Relaxed structures from a DFT study of CHF3 adsorbed on 4H-SiC(0001), with one H on each top Si atom

They can include metastable forms and reference structures, such as a clean host or a free molecule. Learned potentials proposed many of the starting structures, and made any amorphous part.

A slab (C49F3H25Si48), relaxed in r2SCAN+rVV10 with the first 36 atoms held:
125
Lattice="10.6518 0 0 -5.3259 9.2248 0 0 0 28" pbc="T T F"
H 0 0 5
H 5.326 0 5
H 2.663 1.537 5
H 7.989 1.537 5
H 0 3.075 5
H 5.326 3.075 5
H -2.663 4.612 5
H 2.663 4.612 5
H 0 6.15 5
H 5.326 6.15 5
H -2.663 7.687 5
H 2.663 7.687 5
C 0 0 6.098
C 5.326 0 6.098
C 2.663 1.537 6.098
C 7.989 1.537 6.098
C 0 3.075 6.098
C 5.326 3.075 6.098
C -2.663 4.612 6.098
C 2.663 4.612 6.098
C 0 6.15 6.098
C 5.326 6.15 6.098
C -2.663 7.687 6.098
C 2.663 7.687 6.098
Si 3.551 0 6.729
Si 8.877 0 6.729
Si 0.888 1.537 6.729
Si 6.213 1.537 6.729
Si -1.775 3.075 6.729
Si 3.551 3.075 6.729
Si 0.888 4.612 6.729
Si 6.213 4.612 6.729
Si -1.775 6.15 6.729
Si 3.551 6.15 6.729
Si -4.438 7.687 6.729
Si 0.888 7.687 6.729
C 3.551 0 8.617
C 8.877 0 8.617
C 0.888 1.537 8.617
C 6.214 1.537 8.617
C -1.775 3.075 8.617
C 3.551 3.075 8.617
C 0.888 4.612 8.617
C 6.214 4.612 8.617
C -1.775 6.15 8.617
C 3.551 6.15 8.617
C -4.438 7.687 8.617
C 0.888 7.687 8.617
Si 0 0 9.246
Si 5.326 0 9.246
Si 2.663 1.537 9.246
Si 7.989 1.537 9.245
Si 0 3.075 9.246
Si 5.326 3.075 9.246
Si -2.663 4.612 9.246
Si 2.663 4.612 9.246
Si 0 6.149 9.246
Si 5.326 6.15 9.246
Si -2.663 7.687 9.246
Si 2.663 7.687 9.246
C 0.001 -0.001 11.13
C 5.326 -0.001 11.129
C 2.663 1.537 11.13
C 7.989 1.537 11.129
C 0 3.075 11.13
C 5.326 3.075 11.129
C -2.663 4.612 11.129
C 2.663 4.612 11.13
C 0 6.149 11.13
C 5.326 6.15 11.13
C -2.663 7.687 11.13
C 2.663 7.687 11.13
Si 1.776 0 11.765
Si 7.101 -0.001 11.764
Si -0.887 1.537 11.763
Si 4.438 1.537 11.764
Si 1.776 3.075 11.765
Si 7.102 3.075 11.762
Si -0.887 4.612 11.764
Si 4.438 4.612 11.763
Si -3.55 6.15 11.764
Si 1.776 6.15 11.765
Si -0.887 7.687 11.764
Si 4.438 7.687 11.765
C 1.776 0 13.657
C 7.102 -0.001 13.656
C -0.887 1.537 13.656
C 4.439 1.537 13.656
C 1.776 3.074 13.657
C 7.102 3.075 13.654
C -0.887 4.612 13.657
C 4.438 4.612 13.656
C -3.55 6.149 13.657
C 1.776 6.15 13.657
C -0.887 7.687 13.655
C 4.439 7.687 13.657
Si 0.001 -0.001 14.274
Si 5.326 -0.001 14.274
Si 2.664 1.537 14.276
Si 7.989 1.537 14.267
Si 0 3.074 14.273
Si 5.326 3.075 14.267
Si -2.663 4.612 14.27
Si 2.663 4.612 14.274
Si 5.326 6.149 14.273
Si 0 6.15 14.274
Si -2.662 7.687 14.274
Si 2.663 7.687 14.276
H -0.001 0.001 15.764
H 2.666 1.538 15.766
H 7.991 1.541 15.758
H -0.002 3.074 15.764
H 5.329 3.078 15.758
H 2.665 4.611 15.764
H 7.985 4.605 15.762
H 5.327 6.147 15.764
H -0.001 6.15 15.764
H -2.662 7.686 15.764
H 2.662 7.69 15.766
H -0.001 9.222 15.762
H 6.713 2.411 17.774
F 6.831 0.445 18.144
F 4.95 1.528 18.134
C 6.261 1.632 18.392
F 6.414 1.909 19.69

A slab (C49F3H25Si48), relaxed in r2SCAN+rVV10 with the first 36 atoms held:
125
Lattice="10.6518 0 0 -5.3259 9.2248 0 0 0 28" pbc="T T F"
H 0 0 5
H 5.326 0 5
H 2.663 1.537 5
H 7.989 1.537 5
H 0 3.075 5
H 5.326 3.075 5
H -2.663 4.612 5
H 2.663 4.612 5
H 0 6.15 5
H 5.326 6.15 5
H -2.663 7.687 5
H 2.663 7.687 5
C 0 0 6.098
C 5.326 0 6.098
C 2.663 1.537 6.098
C 7.989 1.537 6.098
C 0 3.075 6.098
C 5.326 3.075 6.098
C -2.663 4.612 6.098
C 2.663 4.612 6.098
C 0 6.15 6.098
C 5.326 6.15 6.098
C -2.663 7.687 6.098
C 2.663 7.687 6.098
Si 3.551 0 6.729
Si 8.877 0 6.729
Si 0.888 1.537 6.729
Si 6.213 1.537 6.729
Si -1.775 3.075 6.729
Si 3.551 3.075 6.729
Si 0.888 4.612 6.729
Si 6.213 4.612 6.729
Si -1.775 6.15 6.729
Si 3.551 6.15 6.729
Si -4.438 7.687 6.729
Si 0.888 7.687 6.729
C 3.551 0 8.617
C 8.877 0 8.617
C 0.888 1.537 8.617
C 6.214 1.537 8.617
C -1.775 3.075 8.617
C 3.551 3.075 8.617
C 0.888 4.612 8.617
C 6.214 4.612 8.617
C -1.775 6.15 8.617
C 3.551 6.15 8.617
C -4.438 7.687 8.617
C 0.888 7.687 8.617
Si 0 0 9.246
Si 5.326 0 9.246
Si 2.663 1.538 9.246
Si 7.989 1.537 9.246
Si 0 3.075 9.246
Si 5.326 3.075 9.246
Si -2.663 4.612 9.245
Si 2.663 4.612 9.246
Si 0 6.15 9.246
Si 5.326 6.15 9.246
Si -2.663 7.687 9.246
Si 2.663 7.687 9.246
C 0 0 11.129
C 5.326 0 11.13
C 2.663 1.538 11.129
C 7.989 1.537 11.129
C 0 3.075 11.13
C 5.326 3.075 11.129
C -2.663 4.612 11.129
C 2.663 4.612 11.13
C 0 6.15 11.129
C 5.326 6.15 11.129
C -2.663 7.687 11.129
C 2.663 7.687 11.13
Si 1.775 0 11.764
Si 7.101 0 11.765
Si -0.887 1.537 11.765
Si 4.438 1.537 11.765
Si 1.775 3.075 11.765
Si 7.101 3.075 11.763
Si -0.887 4.612 11.764
Si 4.438 4.612 11.763
Si -3.55 6.15 11.762
Si 1.775 6.15 11.765
Si -0.887 7.687 11.764
Si 4.438 7.688 11.764
C 1.775 0 13.655
C 7.101 0 13.657
C -0.887 1.537 13.657
C 4.439 1.538 13.657
C 1.775 3.075 13.657
C 7.101 3.075 13.655
C -0.887 4.612 13.656
C 4.438 4.612 13.656
C -3.551 6.15 13.654
C 1.775 6.15 13.657
C -0.887 7.687 13.656
C 4.438 7.688 13.656
Si 0.001 0 14.275
Si 5.326 -0.001 14.275
Si 2.663 1.537 14.275
Si 7.989 1.537 14.274
Si 0 3.075 14.275
Si 5.326 3.075 14.272
Si -2.663 4.612 14.267
Si 2.662 4.612 14.274
Si 0 6.15 14.276
Si 5.326 6.15 14.266
Si -2.663 7.688 14.271
Si 2.663 7.687 14.274
H 2.662 1.535 15.765
H 7.988 1.54 15.764
H -0.001 3.076 15.765
H 5.329 3.079 15.763
H 2.665 4.613 15.764
H 7.988 4.61 15.759
H -0.002 6.15 15.765
H 5.326 6.15 15.759
H -2.665 7.69 15.759
H 2.665 7.687 15.764
H -5.324 9.222 15.765
H -0.001 9.223 15.765
H 6.837 5.738 17.644
F -1.983 6.393 18.122
F -3.76 7.629 18.301
C -3.301 6.373 18.368
F 7.164 5.922 19.612

A slab (C49F3H25Si48), relaxed in r2SCAN+rVV10 with the first 36 atoms held:
125
Lattice="10.6518 0 0 -5.3259 9.2248 0 0 0 28" pbc="T T F"
H 0 0 5
H 5.326 0 5
H 2.663 1.537 5
H 7.989 1.537 5
H 0 3.075 5
H 5.326 3.075 5
H -2.663 4.612 5
H 2.663 4.612 5
H 0 6.15 5
H 5.326 6.15 5
H -2.663 7.687 5
H 2.663 7.687 5
C 0 0 6.098
C 5.326 0 6.098
C 2.663 1.537 6.098
C 7.989 1.537 6.098
C 0 3.075 6.098
C 5.326 3.075 6.098
C -2.663 4.612 6.098
C 2.663 4.612 6.098
C 0 6.15 6.098
C 5.326 6.15 6.098
C -2.663 7.687 6.098
C 2.663 7.687 6.098
Si 3.551 0 6.729
Si 8.877 0 6.729
Si 0.888 1.537 6.729
Si 6.213 1.537 6.729
Si -1.775 3.075 6.729
Si 3.551 3.075 6.729
Si 0.888 4.612 6.729
Si 6.213 4.612 6.729
Si -1.775 6.15 6.729
Si 3.551 6.15 6.729
Si -4.438 7.687 6.729
Si 0.888 7.687 6.729
C 3.551 0 8.617
C 8.877 0 8.617
C 0.888 1.537 8.617
C 6.214 1.537 8.617
C -1.775 3.075 8.617
C 3.551 3.075 8.617
C 0.888 4.612 8.617
C 6.214 4.612 8.617
C -1.775 6.15 8.617
C 3.551 6.15 8.617
C -4.438 7.687 8.617
C 0.888 7.687 8.617
Si 0 0 9.246
Si 5.326 0 9.246
Si 2.663 1.537 9.246
Si 7.989 1.537 9.245
Si 0.001 3.075 9.245
Si 5.326 3.075 9.246
Si -2.663 4.612 9.245
Si 2.663 4.612 9.246
Si 0 6.15 9.246
Si 5.326 6.15 9.246
Si -2.663 7.687 9.246
Si 2.663 7.687 9.246
C 0.001 0 11.129
C 5.326 0 11.129
C 2.663 1.537 11.129
C 7.989 1.537 11.129
C 0.001 3.075 11.129
C 5.326 3.075 11.129
C -2.663 4.612 11.129
C 2.663 4.612 11.129
C 5.326 6.15 11.129
C 0.001 6.15 11.129
C -2.662 7.687 11.13
C 2.663 7.687 11.13
Si 1.776 0 11.764
Si 7.101 0 11.764
Si -0.887 1.537 11.762
Si 4.439 1.537 11.764
Si 1.776 3.075 11.764
Si 7.101 3.075 11.763
Si -0.887 4.613 11.762
Si 4.439 4.612 11.764
Si 1.776 6.15 11.764
Si -3.551 6.15 11.764
Si -0.887 7.688 11.765
Si 4.439 7.687 11.765
C 1.776 0 13.657
C 7.102 0 13.656
C -0.887 1.537 13.654
C 4.438 1.537 13.655
C 1.776 3.075 13.657
C 7.101 3.075 13.655
C -0.887 4.613 13.654
C 4.438 4.613 13.655
C -3.55 6.15 13.656
C 1.776 6.15 13.657
C -0.887 7.688 13.657
C 4.439 7.687 13.657
Si 0.001 0 14.273
Si 5.326 0.001 14.276
Si 2.664 1.537 14.274
Si 7.99 1.537 14.267
Si 0 3.075 14.27
Si 5.325 3.075 14.274
Si -2.662 4.613 14.267
Si 2.664 4.613 14.274
Si 5.326 6.149 14.276
Si 0.001 6.15 14.273
Si -2.662 7.687 14.274
Si 2.664 7.687 14.274
H -0.001 0.003 15.763
H 5.327 0.002 15.765
H 2.664 1.537 15.764
H 7.995 1.537 15.759
H -0.007 3.075 15.762
H 5.323 3.075 15.761
H -2.657 4.614 15.758
H 2.664 4.613 15.764
H -0.001 6.147 15.763
H 5.328 6.148 15.765
H -2.663 7.686 15.764
H 2.663 7.689 15.764
H 8.106 3.093 17.769
F 6.46 2.01 18.133
F 6.46 4.181 18.12
C 7.203 3.097 18.383
F 7.513 3.105 19.683

A slab (C49F3H25Si48), relaxed in r2SCAN+rVV10 with the first 36 atoms held:
125
Lattice="10.6518 0 0 -5.3259 9.2248 0 0 0 28" pbc="T T F"
H 0 0 5
H 5.326 0 5
H 2.663 1.537 5
H 7.989 1.537 5
H 0 3.075 5
H 5.326 3.075 5
H -2.663 4.612 5
H 2.663 4.612 5
H 0 6.15 5
H 5.326 6.15 5
H -2.663 7.687 5
H 2.663 7.687 5
C 0 0 6.098
C 5.326 0 6.098
C 2.663 1.537 6.098
C 7.989 1.537 6.098
C 0 3.075 6.098
C 5.326 3.075 6.098
C -2.663 4.612 6.098
C 2.663 4.612 6.098
C 0 6.15 6.098
C 5.326 6.15 6.098
C -2.663 7.687 6.098
C 2.663 7.687 6.098
Si 3.551 0 6.729
Si 8.877 0 6.729
Si 0.888 1.537 6.729
Si 6.213 1.537 6.729
Si -1.775 3.075 6.729
Si 3.551 3.075 6.729
Si 0.888 4.612 6.729
Si 6.213 4.612 6.729
Si -1.775 6.15 6.729
Si 3.551 6.15 6.729
Si -4.438 7.687 6.729
Si 0.888 7.687 6.729
C 3.551 0 8.617
C 8.877 0 8.617
C 0.888 1.537 8.617
C 6.214 1.538 8.617
C -1.775 3.075 8.617
C 3.551 3.075 8.617
C 0.888 4.612 8.617
C 6.214 4.612 8.617
C -1.775 6.15 8.617
C 3.551 6.15 8.617
C -4.438 7.687 8.617
C 0.888 7.687 8.617
Si 0 0 9.246
Si 5.326 0 9.245
Si 2.663 1.538 9.246
Si 7.989 1.538 9.246
Si 0 3.075 9.246
Si 5.326 3.075 9.246
Si -2.663 4.612 9.246
Si 2.663 4.612 9.246
Si 0 6.15 9.246
Si 5.326 6.15 9.246
Si -2.663 7.687 9.246
Si 2.663 7.687 9.246
C 0 0 11.129
C 5.326 0 11.129
C 2.663 1.538 11.129
C 7.989 1.538 11.129
C 0 3.075 11.13
C 5.326 3.075 11.129
C -2.663 4.612 11.129
C 2.663 4.612 11.13
C 0 6.15 11.129
C 5.326 6.15 11.13
C -2.663 7.687 11.129
C 2.663 7.687 11.129
Si 1.775 0 11.763
Si 7.102 0 11.763
Si -0.887 1.538 11.765
Si 4.438 1.538 11.763
Si 1.775 3.075 11.765
Si 7.101 3.075 11.764
Si -0.888 4.612 11.764
Si 4.439 4.613 11.765
Si -3.551 6.149 11.764
Si 1.776 6.15 11.763
Si -0.887 7.687 11.762
Si 4.439 7.687 11.765
C 1.775 0.001 13.655
C 7.102 0 13.656
C -0.887 1.538 13.657
C 4.438 1.538 13.656
C 1.776 3.075 13.657
C 7.101 3.075 13.656
C -0.887 4.612 13.656
C 4.439 4.613 13.657
C -3.55 6.15 13.656
C 1.776 6.15 13.656
C -0.887 7.687 13.654
C 4.438 7.688 13.657
Si 0.001 0 14.275
Si 5.326 0.001 14.265
Si 2.663 1.537 14.274
Si 7.989 1.538 14.274
Si 0 3.075 14.275
Si 5.327 3.075 14.274
Si -2.663 4.612 14.276
Si 2.664 4.612 14.274
Si 0 6.15 14.268
Si 5.327 6.15 14.275
Si -2.664 7.688 14.269
Si 2.663 7.687 14.273
H 0.003 0 15.765
H 5.326 0.001 15.758
H 2.665 1.533 15.764
H 7.987 1.536 15.764
H 0 3.076 15.765
H 5.326 3.073 15.764
H -2.663 4.612 15.765
H 2.662 4.614 15.764
H 0.002 6.153 15.76
H 5.328 6.15 15.765
H -2.664 7.692 15.757
H 2.659 7.687 15.764
H -0.685 7.804 17.615
F -1.876 6.26 18.073
C -1.399 7.476 18.373
F -2.431 8.326 18.447
F -0.817 7.414 19.575
